Relaxed structures from a DFT study of K at the Σ9 (221)[1-10] symmetric tilt grain boundary in fcc Au

They can include metastable forms and reference structures, such as a clean host or a free molecule. Learned potentials proposed many of the starting structures, and made any amorphous part.

A periodic cell (Au113K), relaxed in r2SCAN with the first 18 atoms held:
114
Lattice="8.7493 0 0 0 8.7493 0 0 0 26.8131" pbc="T T T"
Au 2.187 2.273 0.616
Au 5.104 2.273 0.616
Au 8.02 2.273 0.616
Au 0.729 4.647 1.268
Au 3.646 4.647 1.268
Au 6.562 4.647 1.268
Au 2.187 7.097 1.817
Au 5.104 7.097 1.817
Au 8.02 7.097 1.817
Au 0.729 2.722 24.996
Au 3.646 2.722 24.996
Au 6.562 2.722 24.996
Au 2.187 0.272 25.545
Au 5.104 0.272 25.545
Au 8.02 0.272 25.545
Au 0.729 6.647 26.197
Au 3.646 6.647 26.197
Au 6.562 6.647 26.197
Au 0.726 0.699 2.495
Au 3.642 0.702 2.488
Au 6.562 0.701 2.487
Au 2.179 3.149 3.308
Au 8.015 3.149 3.309
Au 5.096 3.15 3.308
Au 0.722 5.63 3.955
Au 3.635 5.631 3.96
Au 6.557 5.63 3.961
Au 2.18 8.059 4.586
Au 5.095 8.059 4.574
Au 8.01 8.058 4.588
Au 0.719 1.713 5.323
Au 3.63 1.714 5.312
Au 6.557 1.714 5.311
Au 2.164 4.162 5.993
Au 5.089 4.177 5.996
Au 8.015 4.163 5.995
Au 0.712 6.632 6.656
Au 3.635 6.616 6.661
Au 6.54 6.617 6.66
Au 5.088 0.314 7.323
Au 2.156 0.3 7.371
Au 8.017 0.302 7.37
Au 3.625 2.742 8.029
Au 6.54 2.743 8.031
Au 0.71 2.703 8.08
Au 2.161 5.161 8.679
Au 8.004 5.161 8.681
Au 5.084 5.198 8.785
Au 3.658 7.632 9.356
Au 6.508 7.635 9.356
Au 0.708 7.614 9.469
Au 5.081 1.285 10.057
Au 2.142 1.245 10.17
Au 8.019 1.244 10.167
Au 0.707 3.732 10.759
Au 3.641 3.689 10.773
Au 6.518 3.689 10.774
Au 2.356 6.182 11.3
Au 7.804 6.187 11.299
Au 5.081 5.885 11.894
Au 3.678 8.556 12.137
Au 6.488 8.56 12.142
Au 5.08 2.218 12.775
Au 2.183 2.33 12.784
Au 7.98 2.33 12.781
K 0.709 8.321 13.042
Au 0.703 5.182 13.172
Au 3.328 6.522 13.997
Au 6.835 6.523 13.998
Au 5.08 4.254 14.606
Au 2.308 4.014 14.951
Au 7.85 4.011 14.952
Au 3.641 1.516 15.142
Au 6.525 1.515 15.142
Au 0.708 1.71 15.349
Au 5.082 7.954 15.782
Au 2.135 8.04 16.016
Au 8.029 8.04 16.017
Au 0.707 5.64 16.699
Au 3.64 5.662 16.767
Au 6.525 5.663 16.767
Au 5.088 3.156 17.278
Au 2.183 3.143 17.547
Au 7.991 3.145 17.549
Au 3.663 0.746 18.006
Au 6.513 0.747 18.006
Au 0.711 0.729 18.092
Au 2.17 7.072 18.786
Au 5.086 7.112 18.751
Au 8.006 7.069 18.786
Au 0.716 4.643 19.502
Au 3.656 4.639 19.464
Au 6.524 4.642 19.466
Au 5.093 2.216 20.089
Au 2.18 2.187 20.18
Au 8.003 2.189 20.184
Au 0.714 8.504 20.823
Au 3.636 8.525 20.792
Au 6.544 8.525 20.791
Au 2.184 6.061 21.512
Au 5.094 6.077 21.501
Au 8.003 6.061 21.511
Au 0.722 3.658 22.249
Au 3.645 3.659 22.221
Au 6.547 3.659 22.223
Au 5.094 1.239 22.831
Au 2.183 1.231 22.86
Au 8.007 1.232 22.862
Au 0.721 7.511 23.509
Au 3.641 7.522 23.501
Au 6.553 7.522 23.501
Au 2.19 5.071 24.324
Au 5.102 5.072 24.318
Au 8.013 5.071 24.324

A periodic cell (Au113K), relaxed in r2SCAN with the first 18 atoms held:
114
Lattice="8.7493 0 0 0 8.7493 0 0 0 26.8131" pbc="T T T"
Au 2.187 2.273 0.616
Au 5.104 2.273 0.616
Au 8.02 2.273 0.616
Au 0.729 4.647 1.268
Au 3.646 4.647 1.268
Au 6.562 4.647 1.268
Au 2.187 7.097 1.817
Au 5.104 7.097 1.817
Au 8.02 7.097 1.817
Au 0.729 2.722 24.996
Au 3.646 2.722 24.996
Au 6.562 2.722 24.996
Au 2.187 0.272 25.545
Au 5.104 0.272 25.545
Au 8.02 0.272 25.545
Au 0.729 6.647 26.197
Au 3.646 6.647 26.197
Au 6.562 6.647 26.197
Au 0.728 0.699 2.492
Au 3.64 0.704 2.486
Au 6.565 0.703 2.487
Au 5.099 3.149 3.314
Au 2.18 3.151 3.317
Au 8.018 3.151 3.318
Au 0.722 5.624 3.974
Au 3.636 5.617 3.963
Au 6.557 5.617 3.964
Au 2.175 8.052 4.587
Au 5.095 8.063 4.561
Au 8.016 8.053 4.588
Au 0.718 1.716 5.329
Au 3.626 1.712 5.32
Au 6.56 1.713 5.32
Au 5.089 4.149 6.015
Au 2.161 4.155 6.035
Au 8.015 4.155 6.033
Au 3.63 6.607 6.633
Au 6.543 6.607 6.633
Au 0.712 6.588 6.684
Au 5.086 0.304 7.324
Au 2.152 0.295 7.361
Au 8.018 0.296 7.364
Au 3.603 2.728 8.067
Au 6.56 2.729 8.067
Au 0.708 2.746 8.16
Au 5.08 5.136 8.732
Au 2.165 5.131 8.799
Au 7.995 5.131 8.795
Au 3.655 7.563 9.322
Au 6.505 7.561 9.321
Au 0.706 7.558 9.373
Au 2.183 1.279 10.119
Au 5.08 1.28 10.055
Au 7.975 1.283 10.121
Au 3.639 3.699 10.85
Au 6.517 3.7 10.85
K 0.704 3.78 11.453
Au 2.266 6.255 11.453
Au 7.892 6.254 11.452
Au 5.079 5.992 11.596
Au 0.7 8.54 12.086
Au 3.718 8.515 12.091
Au 6.437 8.515 12.095
Au 5.077 2.231 12.815
Au 2.291 1.867 13.012
Au 7.863 1.869 13.012
Au 0.705 6.456 13.902
Au 3.597 6.518 14
Au 6.564 6.517 13.999
Au 2.17 4.114 14.658
Au 7.992 4.115 14.66
Au 5.079 4.185 14.715
Au 0.703 1.727 15.335
Au 3.665 1.732 15.401
Au 6.492 1.733 15.402
Au 2.153 8.09 15.889
Au 5.081 8.069 15.909
Au 8.007 8.089 15.887
Au 0.709 5.669 16.677
Au 3.616 5.667 16.728
Au 6.552 5.667 16.728
Au 2.164 3.214 17.432
Au 8.007 3.213 17.433
Au 5.085 3.223 17.464
Au 0.712 0.76 18.039
Au 3.63 0.749 18.069
Au 6.545 0.748 18.07
Au 2.164 7.101 18.734
Au 8.01 7.101 18.734
Au 5.088 7.099 18.753
Au 0.714 4.668 19.445
Au 3.626 4.666 19.464
Au 6.553 4.666 19.463
Au 2.171 2.223 20.137
Au 8.008 2.221 20.138
Au 5.09 2.223 20.151
Au 0.716 8.53 20.787
Au 3.628 8.528 20.798
Au 6.552 8.527 20.8
Au 2.174 6.08 21.493
Au 5.094 6.077 21.5
Au 8.014 6.08 21.493
Au 0.72 3.673 22.219
Au 3.635 3.672 22.225
Au 6.556 3.672 22.225
Au 2.178 1.245 22.846
Au 5.096 1.243 22.848
Au 8.013 1.245 22.846
Au 0.722 7.526 23.497
Au 3.638 7.523 23.498
Au 6.558 7.523 23.499
Au 2.185 5.074 24.32
Au 5.102 5.074 24.32
Au 8.02 5.074 24.321

A periodic cell (Au113K), relaxed in r2SCAN with the first 18 atoms held:
114
Lattice="8.7493 0 0 0 8.7493 0 0 0 26.8131" pbc="T T T"
Au 2.187 2.273 0.616
Au 5.104 2.273 0.616
Au 8.02 2.273 0.616
Au 0.729 4.647 1.268
Au 3.646 4.647 1.268
Au 6.562 4.647 1.268
Au 2.187 7.097 1.817
Au 5.104 7.097 1.817
Au 8.02 7.097 1.817
Au 0.729 2.722 24.996
Au 3.646 2.722 24.996
Au 6.562 2.722 24.996
Au 2.187 0.272 25.545
Au 5.104 0.272 25.545
Au 8.02 0.272 25.545
Au 0.729 6.647 26.197
Au 3.646 6.647 26.197
Au 6.562 6.647 26.197
Au 0.727 0.69 2.501
Au 3.639 0.69 2.49
Au 6.563 0.691 2.491
Au 2.173 3.126 3.302
Au 5.098 3.138 3.294
Au 8.024 3.126 3.304
Au 0.718 5.614 3.964
Au 3.627 5.61 3.956
Au 6.56 5.611 3.956
Au 2.162 8.02 4.609
Au 5.092 8.017 4.571
Au 8.021 8.019 4.609
Au 0.716 1.638 5.345
Au 3.625 1.663 5.284
Au 6.556 1.661 5.284
Au 2.156 4.114 5.964
Au 5.083 4.139 5.96
Au 8.01 4.116 5.966
Au 3.602 6.583 6.655
Au 6.56 6.584 6.656
Au 0.706 6.573 6.762
Au 5.081 0.226 7.311
Au 2.137 0.203 7.447
Au 8.022 0.2 7.448
Au 3.65 2.636 7.969
Au 6.503 2.638 7.968
Au 0.703 2.676 8.018
Au 2.202 5.09 8.675
Au 5.077 5.15 8.672
Au 7.949 5.09 8.675
Au 3.635 7.515 9.398
Au 6.521 7.514 9.402
Au 5.077 1.187 10.089
Au 2.155 1.326 10.069
Au 7.996 1.326 10.067
K 0.703 7.317 10.261
Au 3.705 3.72 10.676
Au 6.445 3.723 10.679
Au 0.7 3.787 10.707
Au 5.079 6.239 11.588
Au 3.396 8.539 12.052
Au 6.759 8.543 12.056
Au 2.325 5.479 12.196
Au 7.833 5.475 12.199
Au 2.257 2.447 12.712
Au 7.895 2.445 12.711
Au 5.077 2.164 12.764
Au 0.705 0.212 12.919
Au 0.703 6.607 14.142
Au 3.685 6.794 14.13
Au 6.471 6.794 14.132
Au 5.079 4.271 14.644
Au 2.188 4.261 14.791
Au 7.964 4.26 14.791
Au 3.628 1.815 15.206
Au 6.532 1.813 15.206
Au 0.704 1.853 15.26
Au 2.152 8.236 15.99
Au 8.008 8.235 15.992
Au 5.08 8.277 16.034
Au 0.711 5.737 16.824
Au 3.642 5.756 16.768
Au 6.528 5.757 16.772
Au 2.177 3.257 17.424
Au 5.09 3.272 17.378
Au 8.002 3.257 17.426
Au 0.712 0.848 18.077
Au 3.623 0.869 18.073
Au 6.551 0.869 18.072
Au 2.178 7.184 18.785
Au 5.087 7.189 18.787
Au 7.999 7.183 18.785
Au 0.719 4.705 19.486
Au 3.638 4.709 19.452
Au 6.548 4.709 19.455
Au 2.175 2.281 20.149
Au 5.093 2.286 20.136
Au 8.008 2.278 20.15
Au 0.715 8.582 20.827
Au 3.634 8.589 20.823
Au 6.548 8.589 20.825
Au 2.183 6.117 21.502
Au 5.095 6.115 21.496
Au 8.008 6.119 21.501
Au 0.722 3.708 22.235
Au 3.639 3.709 22.223
Au 6.553 3.709 22.223
Au 2.18 1.279 22.857
Au 5.096 1.283 22.856
Au 8.012 1.281 22.859
Au 0.724 7.537 23.507
Au 3.642 7.541 23.506
Au 6.555 7.54 23.506
Au 2.188 5.08 24.327
Au 5.102 5.08 24.325
Au 8.018 5.08 24.324

A periodic cell (Au113K), relaxed in r2SCAN with the first 18 atoms held:
114
Lattice="8.7493 0 0 0 8.7493 0 0 0 26.8131" pbc="T T T"
Au 2.187 2.273 0.616
Au 5.104 2.273 0.616
Au 8.02 2.273 0.616
Au 0.729 4.647 1.268
Au 3.646 4.647 1.268
Au 6.562 4.647 1.268
Au 2.187 7.097 1.817
Au 5.104 7.097 1.817
Au 8.02 7.097 1.817
Au 0.729 2.722 24.996
Au 3.646 2.722 24.996
Au 6.562 2.722 24.996
Au 2.187 0.272 25.545
Au 5.104 0.272 25.545
Au 8.02 0.272 25.545
Au 0.729 6.647 26.197
Au 3.646 6.647 26.197
Au 6.562 6.647 26.197
Au 0.724 0.685 2.494
Au 3.645 0.685 2.49
Au 6.559 0.689 2.49
Au 2.182 3.119 3.293
Au 5.098 3.132 3.31
Au 8.015 3.133 3.311
Au 0.715 5.59 3.968
Au 3.64 5.591 3.966
Au 6.551 5.589 3.971
Au 2.175 7.992 4.588
Au 5.097 8.001 4.591
Au 8.004 8 4.591
Au 0.717 1.639 5.293
Au 3.632 1.639 5.291
Au 6.549 1.666 5.305
Au 2.165 4.094 5.963
Au 5.084 4.107 6.016
Au 7.994 4.107 6.018
Au 0.704 6.523 6.691
Au 3.623 6.524 6.691
Au 6.54 6.523 6.694
Au 5.089 0.202 7.332
Au 7.987 0.201 7.334
Au 2.163 0.167 7.354
Au 0.703 2.612 7.98
Au 3.613 2.612 7.977
Au 6.531 2.685 8.06
Au 2.155 5.025 8.739
Au 5.057 5.093 8.797
Au 8.003 5.094 8.797
Au 6.529 7.468 9.417
Au 0.713 7.448 9.454
Au 3.594 7.448 9.456
Au 5.11 1.135 10.029
Au 7.946 1.134 10.03
Au 2.152 1.141 10.056
Au 0.599 3.495 10.682
Au 3.701 3.491 10.678
Au 6.525 3.761 10.897
Au 5.11 6.12 11.649
Au 7.95 6.108 11.657
K 2.156 5.699 11.852
Au 0.7 8.565 12.145
Au 3.603 8.569 12.145
Au 6.526 8.607 12.171
Au 5.07 2.235 12.788
Au 7.982 2.231 12.786
Au 2.15 2.276 12.77
Au 6.525 6.685 14.097
Au 0.625 6.774 14.19
Au 3.678 6.776 14.189
Au 5.038 4.308 14.617
Au 8.008 4.306 14.615
Au 2.148 4.304 14.734
Au 0.696 1.848 15.218
Au 3.606 1.851 15.218
Au 6.525 1.899 15.219
Au 2.153 8.277 15.995
Au 5.11 8.308 16.029
Au 7.946 8.31 16.026
Au 6.534 5.758 16.745
Au 0.697 5.756 16.785
Au 3.621 5.755 16.784
Au 2.162 3.27 17.42
Au 5.076 3.299 17.366
Au 7.995 3.299 17.366
Au 0.703 0.887 18.07
Au 3.62 0.886 18.07
Au 6.536 0.921 18.103
Au 2.163 7.203 18.771
Au 5.085 7.201 18.769
Au 7.993 7.202 18.768
Au 6.544 4.726 19.437
Au 0.709 4.722 19.453
Au 3.629 4.722 19.454
Au 5.08 2.308 20.145
Au 8.006 2.307 20.144
Au 2.168 2.289 20.157
Au 0.709 8.597 20.817
Au 3.629 8.596 20.817
Au 6.544 8.598 20.819
Au 2.173 6.127 21.49
Au 5.091 6.126 21.487
Au 8.006 6.126 21.488
Au 0.718 3.719 22.225
Au 3.634 3.719 22.226
Au 6.551 3.719 22.221
Au 2.178 1.283 22.86
Au 5.095 1.286 22.855
Au 8.008 1.286 22.855
Au 0.721 7.542 23.501
Au 3.637 7.54 23.502
Au 6.554 7.541 23.501
Au 2.186 5.082 24.325
Au 5.103 5.084 24.321
Au 8.017 5.083 24.322

A periodic cell (Au113K), relaxed in r2SCAN with the first 18 atoms held:
114
Lattice="8.7493 0 0 0 8.7493 0 0 0 26.8131" pbc="T T T"
Au 2.187 2.273 0.616
Au 5.104 2.273 0.616
Au 8.02 2.273 0.616
Au 0.729 4.647 1.268
Au 3.646 4.647 1.268
Au 6.562 4.647 1.268
Au 2.187 7.097 1.817
Au 5.104 7.097 1.817
Au 8.02 7.097 1.817
Au 0.729 2.722 24.996
Au 3.646 2.722 24.996
Au 6.562 2.722 24.996
Au 2.187 0.272 25.545
Au 5.104 0.272 25.545
Au 8.02 0.272 25.545
Au 0.729 6.647 26.197
Au 3.646 6.647 26.197
Au 6.562 6.647 26.197
Au 0.725 0.696 2.48
Au 3.647 0.695 2.482
Au 6.561 0.694 2.488
Au 2.185 3.136 3.302
Au 5.104 3.138 3.308
Au 8.014 3.136 3.309
Au 0.717 5.597 3.957
Au 3.645 5.597 3.957
Au 6.555 5.603 3.961
Au 2.18 8.011 4.55
Au 5.096 8.026 4.575
Au 8.015 8.028 4.578
Au 0.719 1.672 5.29
Au 3.644 1.672 5.289
Au 6.555 1.679 5.313
Au 2.175 4.123 5.987
Au 5.101 4.123 6.007
Au 7.999 4.123 6.006
Au 0.711 6.549 6.649
Au 3.638 6.547 6.649
Au 6.548 6.585 6.647
Au 2.172 0.208 7.275
Au 5.092 0.245 7.348
Au 8.001 0.246 7.349
Au 0.708 2.668 7.995
Au 3.629 2.667 7.994
Au 6.543 2.68 8.068
Au 2.167 5.097 8.729
Au 5.12 5.13 8.735
Au 7.962 5.13 8.735
Au 0.712 7.481 9.345
Au 3.622 7.483 9.344
Au 6.541 7.522 9.395
Au 2.165 1.193 9.992
Au 5.064 1.214 10.083
Au 8.016 1.216 10.082
Au 0.656 3.651 10.7
Au 3.667 3.651 10.7
Au 6.536 3.6 10.885
Au 2.164 5.893 11.606
Au 5.084 5.895 11.639
Au 7.99 5.893 11.641
Au 0.693 8.391 11.991
Au 3.624 8.392 11.993
Au 6.534 8.384 12.071
Au 5.114 1.989 12.832
Au 7.954 1.988 12.833
K 2.159 2.268 12.899
Au 6.541 6.507 14.046
Au 0.724 6.575 14.032
Au 3.608 6.575 14.033
Au 5.032 4.154 14.584
Au 8.048 4.153 14.585
Au 2.166 4.301 15.001
Au 6.539 1.791 15.283
Au 0.638 1.809 15.449
Au 3.692 1.808 15.444
Au 2.166 8.213 15.9
Au 5.097 8.153 15.903
Au 7.985 8.153 15.902
Au 6.542 5.7 16.715
Au 0.65 5.788 16.794
Au 3.684 5.787 16.795
Au 5.107 3.3 17.439
Au 7.982 3.303 17.44
Au 2.171 3.205 17.539
Au 6.546 0.835 18.029
Au 0.703 0.779 18.109
Au 3.638 0.779 18.106
Au 2.171 7.142 18.78
Au 5.111 7.172 18.783
Au 7.978 7.171 18.786
Au 0.713 4.705 19.482
Au 3.637 4.705 19.48
Au 6.549 4.723 19.477
Au 5.093 2.265 20.137
Au 8.005 2.264 20.138
Au 2.173 2.25 20.189
Au 0.716 8.557 20.832
Au 3.632 8.557 20.832
Au 6.549 8.585 20.818
Au 2.178 6.101 21.519
Au 5.097 6.108 21.515
Au 8.011 6.108 21.517
Au 0.716 3.698 22.237
Au 3.641 3.697 22.235
Au 6.552 3.695 22.223
Au 2.179 1.267 22.869
Au 5.096 1.272 22.853
Au 8.01 1.273 22.855
Au 0.721 7.536 23.513
Au 3.642 7.535 23.513
Au 6.556 7.541 23.508
Au 2.187 5.076 24.332
Au 5.105 5.077 24.329
Au 8.016 5.077 24.33

A periodic cell (Au113K), relaxed in r2SCAN with the first 18 atoms held:
114
Lattice="8.7493 0 0 0 8.7493 0 0 0 26.8131" pbc="T T T"
Au 2.187 2.273 0.616
Au 5.104 2.273 0.616
Au 8.02 2.273 0.616
Au 0.729 4.647 1.268
Au 3.646 4.647 1.268
Au 6.562 4.647 1.268
Au 2.187 7.097 1.817
Au 5.104 7.097 1.817
Au 8.02 7.097 1.817
Au 0.729 2.722 24.996
Au 3.646 2.722 24.996
Au 6.562 2.722 24.996
Au 2.187 0.272 25.545
Au 5.104 0.272 25.545
Au 8.02 0.272 25.545
Au 0.729 6.647 26.197
Au 3.646 6.647 26.197
Au 6.562 6.647 26.197
Au 0.723 0.703 2.487
Au 3.647 0.703 2.486
Au 6.559 0.701 2.489
Au 2.18 3.15 3.312
Au 5.1 3.15 3.315
Au 8.009 3.15 3.314
Au 6.55 5.657 3.947
Au 0.72 5.625 3.955
Au 3.633 5.625 3.954
Au 2.173 8.06 4.553
Au 5.091 8.071 4.595
Au 8.005 8.072 4.595
Au 0.713 1.719 5.323
Au 3.632 1.718 5.322
Au 6.548 1.713 5.332
Au 2.164 4.152 6.012
Au 5.094 4.196 5.981
Au 7.983 4.197 5.982
Au 0.709 6.61 6.631
Au 3.614 6.611 6.63
Au 6.536 6.65 6.681
Au 2.162 0.296 7.349
Au 5.061 0.321 7.387
Au 8.013 0.323 7.386
Au 6.531 2.778 8.044
Au 0.69 2.756 8.079
Au 3.62 2.756 8.077
Au 2.156 5.142 8.742
Au 5.087 5.148 8.743
Au 7.969 5.148 8.742
Au 0.662 7.533 9.334
Au 3.644 7.532 9.333
Au 6.529 7.617 9.429
Au 5.129 1.329 10.067
Au 7.936 1.323 10.073
K 2.16 1.219 10.373
Au 6.522 4.08 10.942
Au 0.72 4.106 10.965
Au 3.576 4.119 10.978
Au 5.033 6.51 11.588
Au 8.013 6.499 11.586
Au 2.146 6.649 11.59
Au 6.526 0.041 12.376
Au 5.03 2.425 12.614
Au 8.011 2.43 12.619
Au 0.662 0.05 12.909
Au 3.635 0.05 12.923
Au 2.145 2.578 12.902
Au 0.686 6.332 14.03
Au 3.601 6.327 14.027
Au 6.519 6.464 13.995
Au 5.091 4.098 14.771
Au 7.946 4.1 14.775
Au 2.141 4.179 15.022
Au 6.519 1.614 15.063
Au 0.67 1.686 15.267
Au 3.616 1.69 15.273
Au 2.15 8.052 15.9
Au 5.069 8.063 15.888
Au 7.975 8.063 15.891
Au 0.654 5.686 16.834
Au 3.654 5.68 16.829
Au 6.53 5.652 16.765
Au 5.085 3.139 17.421
Au 7.995 3.141 17.425
Au 2.164 3.099 17.534
Au 0.694 0.7 18.025
Au 3.631 0.699 18.026
Au 6.536 0.741 17.976
Au 2.162 7.087 18.792
Au 5.096 7.1 18.788
Au 7.974 7.102 18.791
Au 0.707 4.626 19.492
Au 3.631 4.627 19.489
Au 6.543 4.622 19.456
Au 5.087 2.187 20.119
Au 8 2.187 20.122
Au 2.168 2.174 20.175
Au 0.706 8.516 20.814
Au 3.628 8.515 20.815
Au 6.541 8.53 20.809
Au 2.175 6.063 21.518
Au 5.098 6.061 21.507
Au 8.001 6.063 21.507
Au 0.716 3.658 22.232
Au 3.64 3.658 22.23
Au 6.552 3.655 22.215
Au 5.094 1.243 22.846
Au 8.008 1.243 22.847
Au 2.178 1.236 22.865
Au 0.718 7.517 23.506
Au 3.642 7.516 23.506
Au 6.555 7.521 23.506
Au 2.185 5.069 24.325
Au 5.104 5.069 24.323
Au 8.017 5.069 24.322

A slab (Au114K), relaxed in r2SCAN with the first 18 atoms held:
115
Lattice="8.7493 0 0 0 8.7493 0 0 0 38.35" pbc="T T F"
Au 0.727 2.721 17.349
Au 3.644 2.721 17.349
Au 6.56 2.721 17.349
Au 2.186 0.274 17.906
Au 5.102 0.274 17.906
Au 8.019 0.274 17.906
Au 0.727 6.65 18.566
Au 3.644 6.65 18.566
Au 6.56 6.65 18.566
Au 2.186 2.276 19.787
Au 5.102 2.276 19.787
Au 8.019 2.276 19.787
Au 0.727 4.649 20.447
Au 3.644 4.649 20.447
Au 6.56 4.649 20.447
Au 2.186 7.096 21.004
Au 5.102 7.096 21.004
Au 8.019 7.096 21.004
Au 0.7 6.416 6.5
Au 3.616 6.416 6.5
Au 6.533 6.416 6.5
Au 2.158 4.074 6.944
Au 5.074 4.074 6.944
Au 7.991 4.074 6.944
Au 0.7 1.79 7.594
Au 3.617 1.791 7.594
Au 6.533 1.791 7.594
Au 2.159 8.184 8.156
Au 5.075 8.184 8.156
Au 7.992 8.184 8.156
Au 0.698 5.668 9.168
Au 3.614 5.667 9.168
Au 6.531 5.668 9.168
Au 2.157 3.212 9.754
Au 5.074 3.212 9.753
Au 7.99 3.212 9.753
Au 0.702 0.763 10.354
Au 3.618 0.763 10.354
Au 6.535 0.763 10.354
Au 2.159 7.142 11.105
Au 5.076 7.142 11.104
Au 7.993 7.142 11.105
Au 0.708 4.652 11.824
Au 3.625 4.652 11.824
Au 6.541 4.652 11.824
Au 2.17 2.21 12.459
Au 5.086 2.21 12.459
Au 8.002 2.21 12.459
Au 0.712 8.538 13.152
Au 3.628 8.538 13.151
Au 6.545 8.538 13.152
Au 2.174 6.083 13.848
Au 5.091 6.083 13.848
Au 8.007 6.083 13.849
Au 0.719 3.668 14.569
Au 3.636 3.668 14.569
Au 6.552 3.668 14.569
Au 2.178 1.25 15.194
Au 5.094 1.25 15.193
Au 8.01 1.249 15.194
Au 0.722 7.526 15.86
Au 3.638 7.527 15.859
Au 6.554 7.527 15.86
Au 2.185 5.077 16.672
Au 5.101 5.076 16.672
Au 8.018 5.077 16.672
Au 0.727 0.704 21.68
Au 3.644 0.704 21.682
Au 6.559 0.703 21.68
Au 2.179 3.153 22.495
Au 5.096 3.154 22.497
Au 8.012 3.153 22.495
Au 0.72 5.622 23.162
Au 3.637 5.623 23.164
Au 6.553 5.623 23.164
Au 2.179 8.044 23.777
Au 5.095 8.045 23.783
Au 8.011 8.044 23.777
Au 0.716 1.713 24.509
Au 3.634 1.715 24.508
Au 6.548 1.715 24.508
Au 2.173 4.162 25.208
Au 5.088 4.165 25.215
Au 8.004 4.161 25.208
Au 0.714 6.59 25.888
Au 3.634 6.589 25.897
Au 6.544 6.59 25.896
Au 2.172 0.281 26.518
Au 5.086 0.291 26.529
Au 8 0.281 26.519
Au 0.705 2.767 27.262
Au 3.622 2.773 27.27
Au 6.536 2.772 27.27
Au 2.167 5.146 27.991
Au 5.08 5.141 28.021
Au 7.993 5.146 27.99
Au 0.702 7.602 28.596
Au 3.625 7.601 28.6
Au 6.528 7.602 28.6
Au 2.158 1.279 29.194
Au 5.074 1.297 29.208
Au 7.991 1.279 29.195
Au 0.703 3.78 30.166
Au 3.617 3.786 30.232
Au 6.539 3.786 30.232
Au 2.174 6.162 30.729
Au 7.982 6.162 30.728
Au 5.078 6.149 30.777
Au 3.619 8.434 31.444
Au 6.537 8.433 31.444
Au 0.704 8.403 31.485
Au 2.145 2.019 31.893
Au 5.078 2.02 31.897
Au 8.01 2.019 31.894
K 0.704 4.877 33.399

A slab (Au113K), relaxed in r2SCAN with the first 18 atoms held:
114
Lattice="8.7493 0 0 0 8.7493 0 0 0 38.35" pbc="T T F"
Au 0.727 2.721 17.349
Au 3.644 2.721 17.349
Au 6.56 2.721 17.349
Au 2.186 0.274 17.906
Au 5.102 0.274 17.906
Au 8.019 0.274 17.906
Au 0.727 6.65 18.566
Au 3.644 6.65 18.566
Au 6.56 6.65 18.566
Au 2.186 2.276 19.787
Au 5.102 2.276 19.787
Au 8.019 2.276 19.787
Au 0.727 4.649 20.447
Au 3.644 4.649 20.447
Au 6.56 4.649 20.447
Au 2.186 7.096 21.004
Au 5.102 7.096 21.004
Au 8.019 7.096 21.004
Au 0.718 6.418 6.498
Au 3.636 6.418 6.498
Au 6.551 6.418 6.496
Au 2.177 4.077 6.947
Au 5.094 4.076 6.943
Au 8.01 4.076 6.944
Au 0.719 1.792 7.594
Au 3.636 1.792 7.593
Au 6.552 1.791 7.592
Au 2.177 8.184 8.155
Au 5.094 8.184 8.156
Au 8.01 8.184 8.155
Au 0.716 5.667 9.165
Au 3.632 5.667 9.165
Au 6.549 5.668 9.164
Au 2.175 3.211 9.753
Au 5.091 3.212 9.752
Au 8.008 3.212 9.752
Au 0.719 0.763 10.352
Au 3.635 0.763 10.352
Au 6.552 0.763 10.352
Au 2.176 7.142 11.102
Au 5.093 7.142 11.102
Au 8.009 7.142 11.102
Au 0.723 4.652 11.822
Au 3.639 4.652 11.822
Au 6.556 4.652 11.821
Au 2.183 2.21 12.458
Au 5.1 2.21 12.457
Au 8.016 2.21 12.457
Au 0.724 8.537 13.15
Au 3.641 8.537 13.15
Au 6.557 8.537 13.15
Au 2.184 6.083 13.848
Au 5.101 6.082 13.846
Au 8.017 6.083 13.847
Au 0.727 3.668 14.568
Au 3.644 3.668 14.568
Au 6.56 3.669 14.568
Au 2.186 1.249 15.192
Au 5.102 1.25 15.192
Au 8.018 1.25 15.192
Au 0.727 7.526 15.859
Au 3.644 7.526 15.86
Au 6.56 7.526 15.859
Au 2.187 5.076 16.67
Au 5.103 5.077 16.672
Au 8.02 5.077 16.672
Au 0.73 0.706 21.682
Au 3.643 0.706 21.683
Au 6.561 0.704 21.677
Au 2.184 3.152 22.497
Au 5.098 3.151 22.497
Au 8.021 3.151 22.497
Au 0.725 5.621 23.163
Au 3.641 5.621 23.162
Au 6.558 5.619 23.156
Au 2.184 8.047 23.786
Au 5.097 8.048 23.773
Au 8.02 8.048 23.772
Au 0.731 1.71 24.52
Au 3.635 1.71 24.517
Au 6.557 1.715 24.502
Au 2.18 4.165 25.212
Au 5.094 4.155 25.209
Au 8.016 4.156 25.209
Au 0.732 6.598 25.885
Au 3.63 6.597 25.885
Au 6.555 6.594 25.866
Au 5.094 0.273 26.514
Au 8.009 0.272 26.51
Au 2.177 0.315 26.583
Au 0.739 2.76 27.28
Au 3.606 2.759 27.278
Au 6.548 2.764 27.258
Au 2.173 5.145 28.01
Au 5.088 5.154 27.962
Au 8.007 5.153 27.963
Au 0.735 7.592 28.583
Au 3.606 7.594 28.582
Au 6.545 7.572 28.606
Au 8.02 1.258 29.149
Au 5.07 1.259 29.15
Au 2.169 1.405 29.448
Au 6.544 3.822 30.135
Au 0.721 3.764 30.202
Au 3.62 3.765 30.2
Au 2.17 6.139 30.792
Au 5.059 6.131 30.753
Au 8.028 6.13 30.752
Au 0.735 8.5 31.332
Au 3.599 8.5 31.333
Au 6.543 8.366 31.443
Au 5.143 2.005 31.784
Au 7.941 2.007 31.782
K 2.167 2.679 33.066
